Relaxed structures from a DFT study of OH adsorbed on bare hexagonal La2O3(0001)

They can include metastable forms and reference structures, such as a clean host or a free molecule. Learned potentials proposed many of the starting structures, and made any amorphous part.

A slab (HLa36O55, net moment 1 μB), relaxed in r2SCAN+rVV10 with the first 45 atoms held:
92
Lattice="11.7859 0 0 -5.893 10.2069 0 0 0 27" pbc="T T F"
O 1.963 1.134 5
O 5.891 1.134 5
O 9.82 1.134 5
O -0.001 4.536 5
O 3.927 4.536 5
O 7.856 4.536 5
O -1.966 7.938 5
O 1.963 7.938 5
O 5.891 7.938 5
La -0.001 2.267 5.603
La 3.928 2.267 5.603
La 7.856 2.267 5.603
La -1.965 5.67 5.603
La 1.963 5.67 5.603
La 5.892 5.67 5.603
La -3.93 9.072 5.603
La -0.001 9.072 5.603
La 3.928 9.072 5.603
O 3.926 0 7.106
O 7.855 0 7.106
O 11.784 0 7.106
O 1.962 3.402 7.106
O 5.891 3.402 7.106
O 9.819 3.402 7.106
O -0.002 6.805 7.106
O 3.926 6.805 7.106
O 7.855 6.805 7.106
La 1.96 1.131 8.585
La 5.888 1.131 8.585
La 9.817 1.131 8.585
La -0.005 4.533 8.585
La 3.924 4.533 8.585
La 7.853 4.533 8.585
La -1.969 7.936 8.585
La 1.96 7.936 8.585
La 5.888 7.936 8.585
O -0.004 2.265 9.241
O 3.924 2.265 9.241
O 7.853 2.265 9.241
O -1.968 5.668 9.241
O 1.96 5.668 9.241
O 5.889 5.668 9.241
O -3.933 9.07 9.241
O -0.004 9.07 9.241
O 3.924 9.07 9.241
O 1.957 1.116 11.039
O 0.031 4.541 10.981
O 3.923 4.517 11.043
O -1.984 7.947 11.039
O 1.958 7.914 10.989
O 5.903 7.943 11.03
O 5.892 1.138 11.058
O 9.801 1.141 11.066
O 7.846 4.54 11.07
La 3.902 2.236 11.689
La -0.02 2.289 11.706
La 7.847 2.275 11.715
La -1.918 5.656 11.672
La 1.957 5.678 11.695
La 5.864 5.698 11.658
La -3.933 9.078 11.685
La 0.014 9.055 11.694
La 3.899 9.061 11.693
O 5.719 3.503 13.117
O -1.734 3.557 13.141
O -0.009 6.807 13.145
O 1.934 3.36 13.211
O 3.917 6.816 13.154
O 7.841 6.767 13.224
O 1.981 9.97 13.181
O -1.941 10.199 13.217
O 5.857 10.19 13.206
O 7.547 2.535 14.149
La 7.85 4.796 14.641
La 9.721 1.082 14.713
La 1.903 1.152 14.711
La -0.043 4.507 14.713
La 3.872 4.543 14.725
La -1.977 7.963 14.678
La 1.947 7.96 14.727
La 5.859 7.987 14.68
La 5.832 1.037 14.82
O -0.092 2.219 15.331
O 3.894 2.27 15.342
O 1.948 5.664 15.288
O 5.846 5.703 15.313
O -3.948 9.089 15.283
O 3.95 9.063 15.325
O -1.965 5.713 15.364
O -0.058 8.987 15.367
O 7.86 1.017 16.285
H 7.909 0.414 17.032

A slab (HLa36O55, net moment 1 μB), relaxed in r2SCAN+rVV10 with the first 45 atoms held:
92
Lattice="11.7859 0 0 -5.893 10.2069 0 0 0 27" pbc="T T F"
O 1.963 1.134 5
O 5.891 1.134 5
O 9.82 1.134 5
O -0.001 4.536 5
O 3.927 4.536 5
O 7.856 4.536 5
O -1.966 7.938 5
O 1.963 7.938 5
O 5.891 7.938 5
La -0.001 2.267 5.603
La 3.928 2.267 5.603
La 7.856 2.267 5.603
La -1.965 5.67 5.603
La 1.963 5.67 5.603
La 5.892 5.67 5.603
La -3.93 9.072 5.603
La -0.001 9.072 5.603
La 3.928 9.072 5.603
O 3.926 0 7.106
O 7.855 0 7.106
O 11.784 0 7.106
O 1.962 3.402 7.106
O 5.891 3.402 7.106
O 9.819 3.402 7.106
O -0.002 6.805 7.106
O 3.926 6.805 7.106
O 7.855 6.805 7.106
La 1.96 1.131 8.585
La 5.888 1.131 8.585
La 9.817 1.131 8.585
La -0.005 4.533 8.585
La 3.924 4.533 8.585
La 7.853 4.533 8.585
La -1.969 7.936 8.585
La 1.96 7.936 8.585
La 5.888 7.936 8.585
O -0.004 2.265 9.241
O 3.924 2.265 9.241
O 7.853 2.265 9.241
O -1.968 5.668 9.241
O 1.96 5.668 9.241
O 5.889 5.668 9.241
O -3.933 9.07 9.241
O -0.004 9.07 9.241
O 3.924 9.07 9.241
O 9.796 1.14 10.989
O 5.911 1.158 10.982
O 0.01 4.541 11.031
O 3.91 4.539 11.041
O 7.838 4.54 11.041
O 1.961 7.917 11.041
O 1.959 1.112 11.067
O -1.967 7.927 11.067
O 5.896 7.936 11.058
La -0.025 2.247 11.693
La 3.936 2.24 11.706
La 7.86 2.258 11.696
La -1.955 5.631 11.658
La 1.967 5.664 11.684
La 5.854 5.662 11.69
La -3.926 9.059 11.715
La 0.01 9.12 11.672
La 3.921 9.094 11.695
O 4.175 0.12 13.142
O 7.865 6.603 13.112
O 1.958 10.198 13.146
O 11.586 0.131 13.184
O 1.929 3.376 13.207
O 5.845 3.4 13.207
O 9.825 3.386 13.156
O -0.046 6.809 13.223
O 3.934 6.832 13.22
O -3.856 8.67 14.147
La -1.749 7.801 14.639
La 1.868 1.075 14.711
La 5.845 1.108 14.712
La 9.828 1.109 14.729
La 0.021 4.484 14.679
La 3.912 4.475 14.71
La 7.834 4.482 14.725
La 1.975 7.915 14.677
La 5.773 7.938 14.819
O 3.842 2.216 15.328
O 0.001 2.292 15.326
O 7.841 2.257 15.29
O -1.962 5.614 15.316
O 1.967 5.646 15.28
O 5.877 5.64 15.337
O 0.033 9.05 15.362
O 3.819 9.066 15.369
O -5.011 9.704 16.285
H -5.501 10.041 17.041

A slab (HLa36O55, net moment 1 μB), relaxed in r2SCAN+rVV10 with the first 45 atoms held:
92
Lattice="11.7859 0 0 -5.893 10.2069 0 0 0 27" pbc="T T F"
O 1.963 1.134 5
O 5.891 1.134 5
O 9.82 1.134 5
O -0.001 4.536 5
O 3.927 4.536 5
O 7.856 4.536 5
O -1.966 7.938 5
O 1.963 7.938 5
O 5.891 7.938 5
La -0.001 2.267 5.603
La 3.928 2.267 5.603
La 7.856 2.267 5.603
La -1.965 5.67 5.603
La 1.963 5.67 5.603
La 5.892 5.67 5.603
La -3.93 9.072 5.603
La -0.001 9.072 5.603
La 3.928 9.072 5.603
O 3.926 0 7.106
O 7.855 0 7.106
O 11.784 0 7.106
O 1.962 3.402 7.106
O 5.891 3.402 7.106
O 9.819 3.402 7.106
O -0.002 6.805 7.106
O 3.926 6.805 7.106
O 7.855 6.805 7.106
La 1.96 1.131 8.585
La 5.888 1.131 8.585
La 9.817 1.131 8.585
La -0.005 4.533 8.585
La 3.924 4.533 8.585
La 7.853 4.533 8.585
La -1.969 7.936 8.585
La 1.96 7.936 8.585
La 5.888 7.936 8.585
O -0.004 2.265 9.241
O 3.924 2.265 9.241
O 7.853 2.265 9.241
O -1.968 5.668 9.241
O 1.96 5.668 9.241
O 5.889 5.668 9.241
O -3.933 9.07 9.241
O -0.004 9.07 9.241
O 3.924 9.07 9.241
O 5.874 1.141 11.042
O 9.799 1.145 10.989
O 0.013 4.541 11.041
O 3.913 4.543 11.039
O 7.842 4.5 10.981
O 1.96 7.92 11.031
O 1.964 1.124 11.059
O -1.96 7.939 11.068
O 5.904 7.946 11.067
La -0.027 2.256 11.694
La 3.91 2.298 11.69
La 7.862 2.263 11.696
La -2.004 5.63 11.672
La 1.967 5.664 11.685
La 5.916 5.669 11.705
La -3.921 9.068 11.716
La 0.034 9.076 11.658
La 3.929 9.097 11.694
O 4.101 0.085 13.114
O -1.964 3.402 13.147
O 7.874 6.522 13.139
O 11.567 0.097 13.183
O 1.941 3.375 13.219
O 5.869 3.44 13.21
O -0.03 6.833 13.224
O 3.925 6.837 13.205
O 1.974 10.205 13.156
O -3.551 9.202 14.149
La -1.742 7.811 14.638
La 9.841 1.132 14.728
La 5.924 1.172 14.725
La 0.021 4.529 14.677
La 3.969 4.573 14.711
La 7.85 4.582 14.712
La 2.016 7.937 14.68
La 5.891 8.046 14.714
La 1.902 1.23 14.822
O 3.943 2.288 15.338
O 7.855 2.279 15.29
O 1.982 5.67 15.282
O 5.891 5.767 15.33
O 0.046 9.09 15.316
O 3.902 9.051 15.325
O -0.052 2.356 15.368
O -1.933 5.645 15.362
O -5.021 9.686 16.288
H -5.564 9.945 17.038
